Relaxed point defects in BeZnS2 (Pna21)

Each is one defect in a periodic cell, named by the atoms that it adds and removes. Nearby atoms may have rearranged, and its site needn't be the most stable one. Unless it was free, the lattice is the bulk crystal's, which may come from another functional.

Al in place of one Zn atom (AlBe16S32Zn15, charge +1), loosely relaxed in r2SCAN:
64
Lattice="-6.2391 -7.2518 5.9502 6.2391 -7.2518 5.9502 -6.2391 7.2518 5.9502" pbc="T T T"
S 0.605 -2.608 2.333
Be -0.495 -0.919 2.976
S -3.6 -2.822 5.127
S -0.431 -0.796 5.098
S -3.739 -6.236 5.319
S 2.503 -6.224 5.323
S -0.637 -4.632 5.312
S -3.751 1.022 5.309
Be 0.469 -6.337 5.95
Al -5.698 -2.717 5.94
Be -5.739 -6.357 5.968
Be -2.641 -4.56 5.975
Be 3.566 -4.516 5.97
Zn 0.536 -2.722 5.971
Zn -2.56 -0.852 5.975
Be -5.751 0.928 5.978
Be -2.651 2.724 5.952
Zn -5.703 4.528 5.961
S -5.825 -6.465 8.075
S 0.403 -6.464 8.076
S -2.705 -4.425 8.08
S 3.516 -4.416 8.079
S -5.826 0.801 8.083
S -2.711 2.832 8.077
S -5.641 -2.617 8.211
S 0.604 -9.86 8.267
S -2.511 -8.269 8.297
S 3.72 -8.272 8.291
S 0.602 -2.608 8.292
S -2.515 -1.011 8.287
Be -3.616 -9.968 8.923
Be 2.614 -9.962 8.899
Be -0.493 -8.173 8.897
Zn -3.672 -6.353 8.946
Zn 2.555 -6.36 8.933
Zn -6.822 -4.568 8.933
Zn -0.546 -4.528 8.948
Be -3.581 -2.718 8.915
Be -6.752 -0.882 8.917
Be -0.491 -0.91 8.933
Zn -6.801 2.738 8.936
Zn -3.67 0.907 8.955
S -3.552 -10.083 11.047
S -3.551 -2.83 11.031
S -6.664 -0.794 11.033
S -0.417 -8.094 11.075
S -9.788 -2.827 11.055
S -0.43 -0.777 11.054
S -6.867 -4.642 11.248
S -0.591 -11.835 11.267
S -3.746 -6.233 11.264
S -0.629 -4.655 11.268
Zn -2.635 -8.155 11.931
Be -5.77 -6.342 11.903
Be -2.651 -4.531 11.904
Zn -5.704 -2.728 11.883
Zn -8.816 -0.907 11.922
Zn -2.582 -0.902 11.914
S -5.826 -6.463 14.028
S -2.719 -4.413 14.03
S -2.52 -8.266 14.241
Zn -6.79 -4.529 14.835
Be -3.621 -9.964 14.89
Zn -3.675 -6.344 14.897

Al in place of one Zn atom (AlBe16S32Zn15, charge -1), loosely relaxed in r2SCAN:
64
Lattice="-6.2391 -7.2518 5.9502 6.2391 -7.2518 5.9502 -6.2391 7.2518 5.9502" pbc="T T T"
S 0.592 -2.589 2.319
Be -0.514 -0.899 2.985
S -0.489 -0.774 5.102
S -3.774 -2.828 5.18
S -3.749 -6.237 5.319
S 2.505 -6.245 5.304
S -0.7 -4.599 5.297
S -3.699 1.079 5.313
Be 0.469 -6.282 5.908
Be 3.624 -4.504 5.917
Be -5.725 0.998 5.908
Be -2.608 2.746 5.949
Be -5.738 -6.407 5.951
Be -2.727 -4.515 5.975
Al -6.094 -2.652 6.035
Zn 0.493 -2.69 5.955
Zn -2.657 -0.904 5.956
Zn -5.709 4.522 5.954
S 0.426 -6.393 7.998
S -5.824 -6.467 8.077
S -2.719 -4.425 8.093
S 3.539 -4.402 8.056
S -5.839 0.818 8.056
S -2.71 2.848 8.063
S 0.586 -9.847 8.237
S -2.506 -8.251 8.277
S 3.694 -8.261 8.318
S -5.558 -2.595 8.308
S 0.611 -2.595 8.283
S -2.51 -1.004 8.286
S -8.782 -0.965 8.386
Be -0.456 -8.092 8.847
Be -3.62 -9.948 8.908
Zn 2.551 -6.311 8.937
Zn -6.785 -4.517 8.91
Zn -0.561 -4.51 8.934
Be -6.745 -0.893 8.936
Be -0.49 -0.896 8.917
Zn -3.685 0.916 8.934
Zn -6.821 2.752 8.924
Be 2.565 -9.951 8.968
Zn -3.672 -6.356 9.035
Be -3.559 -2.714 8.963
S -0.238 -7.86 10.867
S -3.662 -10.154 10.987
S -6.653 -0.763 11.049
S -0.43 -0.816 11.046
S -9.786 -2.824 11.064
S -3.523 -2.83 11.069
S -0.573 -12.002 11.203
S -6.848 -4.622 11.237
S -3.725 -6.285 11.307
S -0.64 -4.605 11.256
Be -5.713 -6.327 11.868
Be -2.698 -4.586 11.9
Zn -5.688 -2.713 11.861
Zn -8.81 -0.89 11.913
Zn -2.583 -0.905 11.934
Zn -2.043 -9.087 12.26
S -5.842 -6.452 14
S -2.742 -4.377 14.043
Zn -6.79 -4.526 14.837
Be -3.6 -9.939 14.904
Zn -3.705 -6.307 14.876

Al in place of one Zn atom (AlBe16S32Zn15, atomic moments summing to 0.4 μB), loosely relaxed in r2SCAN:
64
Lattice="-6.2391 -7.2518 5.9502 6.2391 -7.2518 5.9502 -6.2391 7.2518 5.9502" pbc="T T T"
S 0.612 -2.604 2.343
Be -0.5 -0.916 2.989
S -0.468 -0.81 5.111
S -3.785 -2.83 5.18
S -3.743 -6.242 5.316
S 2.498 -6.235 5.318
S -0.681 -4.614 5.308
S -3.722 1.038 5.305
Be 0.463 -6.311 5.928
Be 3.619 -4.535 5.941
Be -5.73 0.991 5.945
Be -2.625 2.726 5.942
Be -5.744 -6.409 5.951
Be -2.717 -4.518 5.976
Al -6.05 -2.685 6.033
Zn 0.539 -2.73 5.954
Zn -2.64 -0.92 5.975
Zn -5.692 4.526 5.972
S 0.43 -6.431 8.037
S -5.827 -6.47 8.079
S -2.705 -4.421 8.094
S 3.558 -4.411 8.057
S -5.82 0.807 8.069
S -2.706 2.832 8.063
S 0.584 -9.85 8.271
S -2.512 -8.264 8.274
S 3.71 -8.282 8.315
S -5.569 -2.602 8.306
S 0.624 -2.612 8.281
S -2.499 -1.013 8.298
Be -3.605 -9.968 8.92
Be -0.488 -8.117 8.864
Zn 2.58 -6.331 8.925
Zn -6.778 -4.525 8.935
Zn -0.542 -4.525 8.941
Be -6.721 -0.901 8.922
Be -0.475 -0.915 8.927
Zn -3.666 0.904 8.949
Zn -6.799 2.735 8.937
Be 2.575 -9.963 8.965
Zn -3.67 -6.352 8.957
Be -3.557 -2.715 8.968
S -3.545 -10.103 11.033
S -0.378 -7.906 10.965
S -9.775 -2.83 11.041
S -6.658 -0.782 11.039
S -3.534 -2.844 11.078
S -0.424 -0.824 11.052
S -0.601 -12.001 11.211
S -3.725 -6.27 11.278
S -6.843 -4.649 11.255
S -0.625 -4.614 11.267
Zn -2.504 -8.225 11.903
Be -5.755 -6.365 11.896
Be -2.649 -4.548 11.93
Zn -5.699 -2.723 11.892
Zn -8.814 -0.899 11.903
Zn -2.575 -0.911 11.932
S -5.815 -6.471 14.013
S -2.727 -4.402 14.056
S -2.494 -8.261 14.23
Zn -6.786 -4.543 14.836
Be -3.589 -9.963 14.868
Zn -3.664 -6.356 14.889
